Relaxed structures from a DFT study of V on Si's site at the single Shockley stacking fault (3,1) on (0001) in SiC (P63mc); 4H polytype

They can include metastable forms, forms that only their symmetry keeps from distorting, and reference structures, such as a clean host or a free molecule. Many lattices were held, and may come from another functional. Learned potentials proposed many of the starting structures, and made any amorphous part.

A periodic cell with the fault and a point defect at one site (144 C, 143 Si and 1 V atoms, charge +1), relaxed in r2SCAN:
288
Lattice="9.2277 -5.3276 0 0 10.6552 0 -1.538 -0.8879 30.2142" pbc="T T T"
Si 4.615 -2.664 0.005
Si 7.691 -2.664 0.005
Si 0.002 0 0.005
Si 3.078 0 0.004
Si 6.153 0 0.005
Si 1.54 2.664 0.004
Si 4.615 2.664 0.004
Si 7.691 2.664 0.005
Si 0.001 5.328 0.005
Si 3.077 5.327 0.005
Si 6.153 5.327 0.004
Si 1.539 7.991 0.005
C 4.615 -2.664 1.895
C 7.691 -2.664 1.895
C 0.002 0 1.895
C 3.077 0 1.895
C 6.153 0 1.895
C 1.54 2.664 1.895
C 4.615 2.664 1.894
C 7.691 2.664 1.895
C 0.001 5.327 1.895
C 3.077 5.327 1.895
C 6.153 5.327 1.895
C 1.539 7.991 1.895
Si 7.691 -4.44 2.52
Si 3.077 -1.776 2.52
Si 6.153 -1.776 2.52
Si 1.539 0.888 2.52
Si 4.615 0.888 2.52
Si 7.691 0.888 2.52
Si 0.001 3.551 2.52
Si 3.077 3.551 2.52
Si 6.153 3.551 2.52
Si 1.539 6.215 2.52
Si 4.615 6.215 2.52
Si 0.001 8.879 2.52
C 7.69 -4.44 4.406
C 3.077 -1.776 4.406
C 6.153 -1.776 4.405
C 1.539 0.888 4.406
C 4.615 0.888 4.405
C 7.691 0.887 4.406
C 0.001 3.551 4.406
C 3.077 3.551 4.405
C 6.152 3.551 4.406
C 1.539 6.215 4.406
C 4.615 6.215 4.405
C 0.001 8.879 4.406
Si 6.152 -3.552 5.035
Si 1.538 -0.888 5.036
Si 4.614 -0.888 5.035
Si 7.69 -0.888 5.036
Si 0.001 1.775 5.035
Si 3.076 1.775 5.035
Si 6.152 1.775 5.035
Si 1.539 4.439 5.035
Si 4.614 4.439 5.035
Si 7.69 4.439 5.035
Si 0.001 7.103 5.036
Si 3.076 7.103 5.035
C 6.151 -3.553 6.929
C 1.538 -0.889 6.93
C 4.613 -0.889 6.929
C 7.689 -0.889 6.929
C 0 1.775 6.929
C 3.075 1.775 6.929
C 6.151 1.775 6.929
C 1.538 4.439 6.929
C 4.613 4.439 6.929
C 7.689 4.439 6.929
C 0 7.103 6.93
C 3.076 7.103 6.929
Si 4.614 0.887 7.55
Si 4.613 6.215 7.55
Si 7.689 -4.441 7.55
Si 3.076 -1.777 7.55
Si 6.151 -1.777 7.55
Si 1.537 0.887 7.55
Si 7.689 0.887 7.55
Si 0 3.551 7.55
Si 3.075 3.551 7.55
Si 6.151 3.551 7.55
Si 1.538 6.215 7.55
Si 0 8.879 7.55
C 7.689 -4.44 9.44
C 3.075 -1.777 9.44
C 6.151 -1.777 9.44
C 1.537 0.887 9.44
C 4.613 0.887 9.44
C 7.689 0.887 9.44
C -0.001 3.551 9.44
C 3.075 3.551 9.44
C 6.151 3.551 9.44
C 1.537 6.215 9.44
C 4.613 6.215 9.44
C -0.001 8.879 9.441
Si 4.613 -2.665 10.066
Si 7.689 -2.664 10.066
Si -0.001 -0.001 10.066
Si 3.075 -0.001 10.066
Si 6.151 -0.001 10.066
Si 1.537 2.663 10.066
Si 4.613 2.663 10.066
Si 7.689 2.663 10.066
Si -0.001 5.327 10.066
Si 3.075 5.327 10.066
Si 6.151 5.327 10.066
Si 1.538 7.991 10.066
C 4.614 -2.664 11.965
C 7.69 -2.664 11.965
C -0.001 0 11.965
C 3.076 -0.001 11.965
C 6.152 -0.001 11.965
C 1.538 2.664 11.965
C 4.613 2.663 11.964
C 7.689 2.663 11.965
C 0 5.327 11.965
C 3.075 5.327 11.965
C 6.151 5.327 11.965
C 1.537 7.991 11.965
Si 7.689 -4.44 12.582
Si 3.076 -1.777 12.581
Si 6.152 -1.776 12.582
Si 1.538 0.888 12.58
Si 4.614 0.887 12.58
Si 7.69 0.888 12.582
Si 0 3.552 12.581
Si 3.076 3.552 12.58
Si 6.152 3.552 12.581
Si 1.538 6.215 12.582
Si 4.614 6.215 12.581
Si 0 8.879 12.581
C 7.69 -4.44 14.477
C 3.076 -1.776 14.477
C 6.153 -1.776 14.477
C 1.538 0.888 14.477
C 4.615 0.888 14.477
C 7.691 0.888 14.477
C 0.001 3.552 14.477
C 3.076 3.552 14.477
C 6.152 3.552 14.476
C 1.538 6.216 14.477
C 4.614 6.216 14.477
C 0 8.879 14.477
Si 6.152 -3.552 15.095
Si 1.537 -0.889 15.092
Si 4.615 -0.889 15.092
Si 7.69 -0.888 15.095
Si -0.001 1.776 15.092
Si 3.076 1.776 15.088
Si 6.154 1.776 15.092
Si 1.538 4.441 15.092
Si 4.615 4.441 15.092
Si 7.69 4.44 15.095
Si 0 7.104 15.095
Si 3.076 7.104 15.095
C 6.153 -3.552 16.99
C 1.536 -0.889 16.99
C 4.617 -0.889 16.99
C 7.691 -0.888 16.99
C -0.002 1.775 16.99
C 3.077 1.776 16.998
C 6.155 1.774 16.99
C 1.539 4.443 16.991
C 4.614 4.442 16.99
C 7.69 4.44 16.99
C 0.001 7.104 16.99
C 3.077 7.104 16.991
Si 4.615 -2.666 17.616
Si 7.688 -2.663 17.616
Si -0.002 -0.002 17.615
Si 3.076 -0.01 17.595
Si 6.155 -0.002 17.615
Si 1.53 2.669 17.595
Si 4.624 2.669 17.595
Si 7.693 2.665 17.616
Si -0.001 5.33 17.616
Si 3.077 5.331 17.615
Si 6.154 5.33 17.616
Si 1.538 7.989 17.616
C 4.617 -2.667 19.513
C 7.686 -2.664 19.513
C 3.076 -0.052 19.501
C -0.004 -0.003 19.513
C 6.157 -0.003 19.514
C 1.494 2.689 19.501
C 4.659 2.69 19.501
C 7.695 2.664 19.513
C -0.001 5.331 19.513
C 3.077 5.333 19.513
C 6.154 5.331 19.513
C 1.537 7.988 19.513
Si 6.152 -3.552 20.149
Si 7.696 -0.891 20.148
V 3.077 1.776 20.109
Si 7.685 4.437 20.148
Si 0 7.103 20.149
Si 3.076 7.11 20.148
Si 1.514 -0.903 20.155
Si 4.638 -0.903 20.155
Si -0.025 1.763 20.155
Si 6.177 1.763 20.155
Si 1.537 4.468 20.155
Si 4.616 4.468 20.155
C 6.152 -3.552 22.038
C 1.534 -0.893 22.039
C 4.619 -0.893 22.039
C 7.691 -0.889 22.038
C -0.006 1.774 22.039
C 3.076 1.776 22.028
C 6.158 1.774 22.039
C 1.536 4.446 22.039
C 4.616 4.446 22.039
C 7.689 4.439 22.038
C 0 7.103 22.038
C 3.076 7.104 22.038
Si 4.615 -2.67 22.671
Si 7.684 -2.662 22.672
Si -0.004 -0.003 22.673
Si 3.076 -0.029 22.663
Si 6.156 -0.003 22.673
Si 1.513 2.678 22.663
Si 4.639 2.678 22.663
Si 7.696 2.666 22.672
Si -0.005 5.331 22.672
Si 3.076 5.332 22.673
Si 6.157 5.331 22.672
Si 1.537 7.985 22.672
C 0 -0.001 24.55
C 3.076 0.001 24.542
C 1.54 2.663 24.542
C 4.613 2.663 24.542
C 4.615 -2.664 24.55
C 7.69 -2.664 24.55
C 6.153 -0.001 24.55
C 7.691 2.664 24.55
C 0 5.328 24.55
C 3.077 5.328 24.55
C 6.152 5.328 24.55
C 1.538 7.991 24.55
Si 7.69 -4.44 25.189
Si 3.077 -1.779 25.186
Si 6.153 -1.776 25.188
Si 1.537 0.887 25.183
Si 4.616 0.887 25.183
Si 7.691 0.888 25.189
Si -0.002 3.553 25.186
Si 3.077 3.553 25.183
Si 6.155 3.553 25.186
Si 1.538 6.216 25.189
Si 4.615 6.216 25.188
Si 0.001 8.879 25.188
C 7.691 -4.44 27.075
C 3.077 -1.775 27.072
C 6.153 -1.776 27.075
C 1.539 0.888 27.07
C 4.614 0.888 27.071
C 7.691 0.888 27.075
C 0.002 3.551 27.072
C 3.077 3.551 27.07
C 6.152 3.551 27.072
C 1.539 6.216 27.075
C 4.615 6.216 27.075
C 0.001 8.879 27.075
Si 4.615 -2.664 27.703
Si 7.691 -2.664 27.703
Si 0.001 0 27.703
Si 3.077 0.001 27.702
Si 6.153 0 27.703
Si 1.54 2.663 27.702
Si 4.614 2.663 27.702
Si 7.691 2.664 27.703
Si 0.002 5.328 27.703
Si 3.077 5.327 27.703
Si 6.153 5.328 27.703
Si 1.539 7.992 27.703
C 4.615 -2.664 29.585
C 7.692 -2.664 29.585
C 0.002 0 29.585
C 3.078 0 29.584
C 6.153 0 29.585
C 1.54 2.664 29.584
C 4.615 2.664 29.584
C 7.691 2.664 29.585
C 0.001 5.327 29.585
C 3.078 5.327 29.585
C 6.154 5.327 29.585
C 1.54 7.991 29.585

A periodic cell with the fault and a point defect at one site (144 C, 143 Si and 1 V atoms, charge +1), relaxed in r2SCAN:
288
Lattice="9.2277 -5.3276 0 0 10.6552 0 -1.538 -0.8879 30.2142" pbc="T T T"
C 4.616 -2.667 1.894
C 7.686 -2.661 1.893
C -0.043 -0.025 1.88
C 3.12 -0.025 1.88
C 6.156 0 1.893
C 1.539 2.714 1.88
C 4.62 2.667 1.893
C 7.689 2.66 1.893
C -0.001 5.331 1.893
C 3.079 5.331 1.893
C 6.149 5.328 1.894
C 1.539 7.986 1.893
Si 7.666 -4.425 2.53
Si 3.077 -1.804 2.53
Si 6.147 -1.773 2.523
V 1.539 0.888 2.479
Si 4.639 0.902 2.53
Si 7.691 0.888 2.524
Si -0.024 3.566 2.53
Si 3.101 3.566 2.53
Si 6.158 3.555 2.522
Si 1.539 6.21 2.522
Si 4.615 6.216 2.524
Si 0 8.851 2.53
C 7.685 -4.439 4.407
C 3.079 -1.78 4.407
C 6.151 -1.775 4.406
C 1.538 0.888 4.411
C 4.619 0.889 4.407
C 7.69 0.888 4.407
C -0.002 3.556 4.407
C 3.079 3.556 4.407
C 6.153 3.553 4.406
C 1.538 6.215 4.406
C 4.615 6.216 4.407
C -0.002 8.876 4.407
Si 6.146 -3.548 5.047
Si 1.538 -0.912 5.041
Si 4.617 -0.889 5.045
Si 7.685 -0.884 5.047
Si -0.021 1.789 5.041
Si 3.098 1.789 5.041
Si 6.158 1.779 5.047
Si 1.538 4.443 5.045
Si 4.619 4.444 5.047
Si 7.688 4.439 5.044
Si 0 7.097 5.047
Si 3.077 7.097 5.046
C 6.151 -3.551 6.932
C 1.537 -0.887 6.926
C 4.614 -0.888 6.93
C 7.689 -0.887 6.932
C 0 1.776 6.926
C 3.075 1.776 6.926
C 6.152 1.777 6.932
C 1.538 4.44 6.93
C 4.614 4.441 6.932
C 7.689 4.44 6.93
C 0 7.103 6.932
C 3.076 7.103 6.932
Si 7.687 -4.441 7.56
Si 3.078 -1.777 7.56
Si 6.152 -1.776 7.562
Si 1.537 0.888 7.558
Si 4.616 0.887 7.56
Si 7.69 0.888 7.563
Si 0 3.555 7.561
Si 3.076 3.555 7.56
Si 6.151 3.552 7.562
Si 1.538 6.216 7.562
Si 4.613 6.216 7.563
Si -0.003 8.879 7.561
C 7.69 -4.439 9.44
C 3.075 -1.775 9.44
C 6.151 -1.775 9.442
C 1.537 0.889 9.438
C 4.613 0.889 9.44
C 7.689 0.888 9.442
C -0.001 3.552 9.44
C 3.075 3.552 9.44
C 6.152 3.553 9.442
C 1.537 6.216 9.442
C 4.613 6.216 9.442
C 0 8.88 9.44
Si 4.613 -2.663 10.078
Si 7.689 -2.663 10.077
Si 0 0.001 10.076
Si 3.075 0.001 10.076
Si 6.151 0.001 10.077
Si 1.537 2.664 10.076
Si 4.614 2.664 10.077
Si 7.69 2.664 10.078
Si 0 5.328 10.078
Si 3.076 5.328 10.077
Si 6.152 5.328 10.077
Si 1.538 7.992 10.077
C 4.613 -2.663 11.966
C 7.689 -2.663 11.966
C 0 0.001 11.965
C 3.075 0.001 11.965
C 6.151 0.001 11.966
C 1.538 2.664 11.965
C 4.614 2.665 11.965
C 7.69 2.665 11.966
C 0 5.328 11.966
C 3.076 5.328 11.966
C 6.152 5.329 11.966
C 1.538 7.992 11.966
Si 7.69 -4.439 12.593
Si 3.075 -1.775 12.593
Si 6.151 -1.775 12.593
Si 1.538 0.889 12.593
Si 4.613 0.889 12.593
Si 7.689 0.889 12.593
Si 0 3.552 12.593
Si 3.076 3.552 12.593
Si 6.152 3.553 12.593
Si 1.538 6.216 12.593
Si 4.614 6.216 12.593
Si 0 8.881 12.593
C 7.69 -4.438 14.478
C 3.076 -1.775 14.478
C 6.152 -1.775 14.478
C 1.538 0.889 14.478
C 4.614 0.889 14.478
C 7.69 0.889 14.478
C 0 3.553 14.478
C 3.076 3.553 14.478
C 6.152 3.553 14.478
C 1.538 6.217 14.478
C 4.614 6.217 14.478
C 0 8.88 14.478
Si 6.152 -3.551 15.105
Si 1.538 -0.887 15.105
Si 4.614 -0.887 15.105
Si 7.69 -0.887 15.105
Si 0 1.777 15.105
Si 3.076 1.777 15.105
Si 6.152 1.777 15.105
Si 1.538 4.441 15.105
Si 4.614 4.441 15.105
Si 7.69 4.441 15.105
Si 0 7.105 15.105
Si 3.076 7.105 15.105
C 6.152 -3.551 16.992
C 1.538 -0.887 16.992
C 4.614 -0.887 16.992
C 7.69 -0.887 16.992
C 0 1.777 16.992
C 3.076 1.777 16.991
C 6.152 1.777 16.992
C 1.538 4.441 16.992
C 4.614 4.441 16.992
C 7.69 4.441 16.992
C 0 7.104 16.992
C 3.076 7.104 16.992
Si 4.614 -2.663 17.621
Si 7.69 -2.663 17.621
Si 0 0.001 17.621
Si 3.076 0.001 17.621
Si 6.152 0.001 17.621
Si 1.538 2.665 17.621
Si 4.614 2.665 17.621
Si 7.69 2.665 17.621
Si 0 5.328 17.621
Si 3.076 5.328 17.621
Si 6.152 5.329 17.621
Si 1.538 7.992 17.621
C 4.614 -2.664 19.514
C 7.69 -2.664 19.514
C 0 0 19.515
C 3.076 0 19.514
C 6.152 0 19.514
C 1.538 2.664 19.514
C 4.614 2.664 19.515
C 7.69 2.664 19.514
C 0 5.328 19.514
C 3.076 5.328 19.515
C 6.152 5.328 19.514
C 1.538 7.992 19.514
Si 6.152 -3.552 20.14
Si 1.538 -0.888 20.141
Si 4.614 -0.888 20.141
Si 7.69 -0.888 20.141
Si 0 1.776 20.14
Si 3.076 1.776 20.14
Si 6.152 1.776 20.141
Si 1.538 4.44 20.141
Si 4.614 4.44 20.141
Si 7.69 4.44 20.141
Si 0 7.104 20.141
Si 3.076 7.104 20.141
C 6.151 -3.552 22.036
C 1.538 -0.888 22.036
C 4.614 -0.888 22.036
C 7.689 -0.888 22.036
C 0 1.776 22.036
C 3.076 1.776 22.036
C 6.152 1.775 22.036
C 1.538 4.439 22.036
C 4.614 4.439 22.036
C 7.689 4.439 22.036
C 0 7.103 22.036
C 3.076 7.103 22.036
Si 4.614 -2.664 22.656
Si 7.689 -2.664 22.655
Si 0 0 22.655
Si 3.076 0 22.655
Si 6.152 0 22.656
Si 1.538 2.663 22.655
Si 4.614 2.663 22.655
Si 7.689 2.663 22.655
Si 0 5.327 22.655
Si 3.076 5.327 22.656
Si 6.151 5.327 22.655
Si 1.538 7.991 22.655
C 4.614 -2.664 24.548
C 7.69 -2.664 24.548
C 0 -0.001 24.548
C 3.076 -0.001 24.548
C 6.152 -0.001 24.548
C 1.538 2.663 24.548
C 4.614 2.663 24.548
C 7.69 2.663 24.548
C 0 5.327 24.548
C 3.076 5.327 24.548
C 6.151 5.327 24.548
C 1.538 7.991 24.548
Si 7.689 -4.44 25.171
Si 3.076 -1.777 25.172
Si 6.152 -1.776 25.172
Si 1.538 0.887 25.171
Si 4.614 0.888 25.172
Si 7.69 0.887 25.172
Si 0 3.551 25.172
Si 3.076 3.551 25.172
Si 6.152 3.551 25.172
Si 1.538 6.215 25.172
Si 4.613 6.215 25.172
Si 0 8.879 25.171
C 7.69 -4.44 27.072
C 3.076 -1.776 27.072
C 6.152 -1.776 27.072
C 1.539 0.888 27.072
C 4.615 0.888 27.072
C 7.69 0.887 27.072
C 0 3.551 27.072
C 3.077 3.551 27.072
C 6.152 3.551 27.072
C 1.538 6.214 27.072
C 4.614 6.215 27.072
C 0 8.878 27.072
Si 4.614 -2.664 27.689
Si 7.689 -2.663 27.685
Si 0 0 27.68
Si 3.078 0 27.685
Si 6.152 0 27.689
Si 1.539 2.665 27.685
Si 4.614 2.663 27.689
Si 7.689 2.662 27.685
Si 0 5.327 27.689
Si 3.076 5.327 27.689
Si 6.151 5.327 27.685
Si 1.539 7.989 27.685
C 4.614 -2.663 29.584
C 7.688 -2.663 29.583
C 0.001 0 29.589
C 3.079 0.002 29.583
C 6.153 0 29.583
C 1.541 2.665 29.583
C 4.615 2.664 29.584
C 7.691 2.661 29.583
C 0.001 5.327 29.584
C 3.077 5.328 29.583
C 6.15 5.329 29.583
C 1.539 7.989 29.583
Si 3.079 -3.554 30.21
Si 6.15 -3.55 30.209
Si 1.548 -0.893 30.186
Si 4.617 -0.888 30.21
Si 0.001 1.786 30.187
Si 3.08 1.778 30.209
Si 6.151 1.774 30.209
Si -1.538 4.442 30.21
Si 1.54 4.442 30.209
Si 4.612 4.439 30.21
Si 7.682 4.435 30.187
Si 0.001 7.1 30.209

A periodic cell with the fault and a point defect at one site (144 C, 143 Si and 1 V atoms, charge +1), relaxed in r2SCAN:
288
Lattice="9.2277 -5.3276 0 0 10.6552 0 -1.538 -0.8879 30.2142" pbc="T T T"
Si 4.62 -2.666 0.005
Si 7.692 -2.638 0.012
V 0.001 0.001 0.003
Si 3.098 -0.013 0.012
Si 6.153 0 0.005
Si 1.538 2.69 0.012
Si 4.609 2.661 0.005
Si 7.668 2.653 0.012
Si 0.001 5.334 0.005
Si 3.077 5.328 0.006
Si 6.131 5.314 0.012
Si 1.562 7.98 0.012
C 4.615 -2.663 1.896
C 7.689 -2.658 1.897
C 0.001 0.001 1.915
C 3.083 0 1.897
C 6.153 0.001 1.895
C 1.541 2.67 1.897
C 4.615 2.664 1.896
C 7.688 2.66 1.897
C 0.001 5.329 1.896
C 3.077 5.328 1.895
C 6.148 5.328 1.897
C 1.543 7.988 1.897
Si 7.664 -4.423 2.528
Si 3.081 -1.777 2.53
Si 6.148 -1.771 2.529
Si 1.566 0.904 2.528
Si 4.621 0.891 2.528
Si 7.69 0.882 2.528
Si 0.001 3.557 2.53
Si 3.082 3.557 2.528
Si 6.149 3.55 2.53
Si 1.54 6.21 2.529
Si 4.609 6.219 2.529
Si 0.001 8.849 2.528
C 7.691 -4.439 4.404
C 3.077 -1.775 4.408
C 6.152 -1.775 4.408
C 1.539 0.889 4.404
C 4.616 0.889 4.408
C 7.69 0.888 4.408
C 0.001 3.553 4.408
C 3.077 3.553 4.408
C 6.152 3.552 4.408
C 1.539 6.215 4.408
C 4.614 6.216 4.408
C 0.001 8.88 4.404
Si 6.149 -3.549 5.045
Si 1.54 -0.888 5.043
Si 4.615 -0.887 5.046
Si 7.69 -0.887 5.046
Si 0.001 1.779 5.043
Si 3.081 1.779 5.045
Si 6.153 1.776 5.046
Si 1.539 4.44 5.046
Si 4.614 4.441 5.046
Si 7.689 4.439 5.043
Si 0.001 7.1 5.045
Si 3.076 7.104 5.046
C 6.152 -3.552 6.931
C 1.538 -0.887 6.929
C 4.614 -0.888 6.932
C 7.69 -0.888 6.932
C 0 1.776 6.929
C 3.076 1.776 6.931
C 6.152 1.776 6.932
C 1.538 4.44 6.932
C 4.614 4.44 6.932
C 7.69 4.44 6.929
C 0 7.104 6.931
C 3.076 7.104 6.932
Si 7.69 -4.439 7.559
Si 3.076 -1.775 7.56
Si 6.152 -1.775 7.56
Si 1.538 0.888 7.559
Si 4.614 0.888 7.56
Si 7.69 0.888 7.56
Si 0 3.552 7.56
Si 3.076 3.552 7.56
Si 6.152 3.552 7.56
Si 1.538 6.216 7.56
Si 4.614 6.216 7.56
Si 0 8.88 7.559
C 7.69 -4.439 9.441
C 3.076 -1.775 9.441
C 6.152 -1.776 9.442
C 1.538 0.888 9.441
C 4.614 0.889 9.442
C 7.69 0.888 9.442
C 0 3.552 9.441
C 3.076 3.552 9.442
C 6.152 3.552 9.441
C 1.538 6.216 9.442
C 4.614 6.216 9.442
C 0 8.88 9.441
Si 4.614 -2.663 10.076
Si 7.69 -2.663 10.075
Si 0 0.001 10.075
Si 3.076 0.001 10.075
Si 6.152 0.001 10.076
Si 1.538 2.664 10.075
Si 4.614 2.664 10.075
Si 7.69 2.664 10.075
Si 0 5.328 10.076
Si 3.076 5.328 10.076
Si 6.152 5.328 10.075
Si 1.538 7.992 10.075
C 4.614 -2.663 11.966
C 7.69 -2.663 11.966
C 0 0.001 11.965
C 3.076 0.001 11.966
C 6.152 0.001 11.966
C 1.538 2.664 11.966
C 4.615 2.665 11.966
C 7.69 2.664 11.965
C 0 5.328 11.966
C 3.076 5.328 11.966
C 6.152 5.328 11.966
C 1.538 7.992 11.966
Si 7.69 -4.439 12.591
Si 3.076 -1.775 12.591
Si 6.152 -1.775 12.591
Si 1.538 0.889 12.591
Si 4.614 0.889 12.591
Si 7.69 0.889 12.591
Si 0 3.552 12.591
Si 3.077 3.552 12.591
Si 6.152 3.553 12.591
Si 1.538 6.216 12.591
Si 4.614 6.216 12.591
Si 0 8.88 12.591
C 7.691 -4.439 14.478
C 3.077 -1.775 14.478
C 6.153 -1.775 14.478
C 1.539 0.889 14.478
C 4.615 0.889 14.478
C 7.691 0.889 14.478
C 0.001 3.553 14.478
C 3.077 3.553 14.478
C 6.153 3.553 14.478
C 1.539 6.217 14.478
C 4.615 6.217 14.478
C 0.001 8.88 14.478
Si 6.153 -3.551 15.102
Si 1.539 -0.887 15.102
Si 4.615 -0.887 15.102
Si 7.691 -0.887 15.102
Si 0.001 1.777 15.102
Si 3.077 1.777 15.102
Si 6.153 1.777 15.102
Si 1.539 4.441 15.102
Si 4.615 4.441 15.102
Si 7.691 4.441 15.102
Si 0.001 7.105 15.102
Si 3.077 7.104 15.102
C 6.152 -3.551 16.991
C 1.539 -0.887 16.991
C 4.615 -0.887 16.991
C 7.69 -0.887 16.991
C 0.001 1.777 16.991
C 3.077 1.777 16.991
C 6.153 1.777 16.991
C 1.539 4.441 16.991
C 4.615 4.441 16.991
C 7.691 4.441 16.991
C 0.001 7.104 16.991
C 3.076 7.104 16.991
Si 4.614 -2.663 17.618
Si 7.69 -2.663 17.618
Si 0.001 0.001 17.618
Si 3.077 0.001 17.618
Si 6.152 0.001 17.618
Si 1.539 2.665 17.618
Si 4.615 2.665 17.618
Si 7.69 2.665 17.618
Si 0.001 5.328 17.618
Si 3.076 5.328 17.618
Si 6.152 5.329 17.618
Si 1.538 7.992 17.618
C 4.614 -2.663 19.513
C 7.69 -2.663 19.514
C 0 0 19.513
C 3.076 0 19.513
C 6.152 0 19.513
C 1.538 2.664 19.513
C 4.614 2.664 19.513
C 7.69 2.664 19.513
C 0 5.328 19.513
C 3.076 5.328 19.514
C 6.152 5.328 19.513
C 1.538 7.992 19.514
Si 6.152 -3.551 20.137
Si 1.538 -0.888 20.137
Si 4.614 -0.888 20.138
Si 7.69 -0.887 20.138
Si 0 1.776 20.137
Si 3.076 1.776 20.137
Si 6.152 1.776 20.137
Si 1.538 4.44 20.138
Si 4.614 4.44 20.137
Si 7.69 4.44 20.137
Si 0 7.104 20.137
Si 3.076 7.104 20.138
C 6.151 -3.552 22.035
C 1.538 -0.888 22.035
C 4.613 -0.888 22.035
C 7.689 -0.887 22.035
C 0 1.776 22.035
C 3.075 1.775 22.035
C 6.151 1.776 22.035
C 1.537 4.44 22.035
C 4.613 4.439 22.035
C 7.689 4.44 22.034
C 0 7.103 22.035
C 3.076 7.103 22.035
Si 4.614 -2.664 22.652
Si 7.689 -2.663 22.652
Si 0 0 22.65
Si 3.076 0 22.652
Si 6.151 0 22.652
Si 1.538 2.664 22.652
Si 4.613 2.663 22.651
Si 7.689 2.663 22.65
Si 0 5.328 22.652
Si 3.075 5.327 22.652
Si 6.151 5.328 22.65
Si 1.538 7.991 22.652
C 4.614 -2.664 24.547
C 7.689 -2.663 24.546
C 0 0 24.545
C 3.076 -0.001 24.547
C 6.151 0 24.547
C 1.537 2.664 24.547
C 4.612 2.663 24.546
C 7.689 2.663 24.545
C 0 5.327 24.547
C 3.075 5.327 24.547
C 6.151 5.328 24.546
C 1.539 7.991 24.546
Si 7.69 -4.437 25.163
Si 3.076 -1.776 25.171
Si 6.152 -1.775 25.171
Si 1.539 0.888 25.166
Si 4.613 0.888 25.171
Si 7.69 0.887 25.166
Si 0 3.552 25.171
Si 3.075 3.551 25.171
Si 6.149 3.55 25.163
Si 1.538 6.215 25.171
Si 4.613 6.216 25.166
Si 0.002 8.878 25.163
C 7.69 -4.437 27.067
C 3.076 -1.776 27.072
C 6.152 -1.775 27.072
C 1.54 0.889 27.07
C 4.613 0.888 27.072
C 7.69 0.886 27.07
C 0 3.552 27.072
C 3.076 3.551 27.072
C 6.15 3.55 27.067
C 1.539 6.216 27.072
C 4.613 6.217 27.07
C 0.003 8.878 27.067
Si 4.615 -2.662 27.69
Si 7.69 -2.659 27.689
Si -0.001 0 27.662
Si 3.077 -0.002 27.69
Si 6.15 0 27.69
Si 1.537 2.666 27.69
Si 4.61 2.661 27.689
Si 7.69 2.665 27.662
Si 0.003 5.328 27.69
Si 3.075 5.326 27.69
Si 6.153 5.327 27.662
Si 1.542 7.989 27.689
C 4.615 -2.661 29.583
C 7.691 -2.658 29.583
C 0.032 0.019 29.572
C 3.078 0 29.583
C 6.151 0 29.583
C 7.691 2.629 29.573
C 1.539 2.666 29.583
C 4.61 2.662 29.584
C 0.003 5.327 29.583
C 3.075 5.328 29.583
C 6.122 5.346 29.573
C 1.544 7.989 29.583
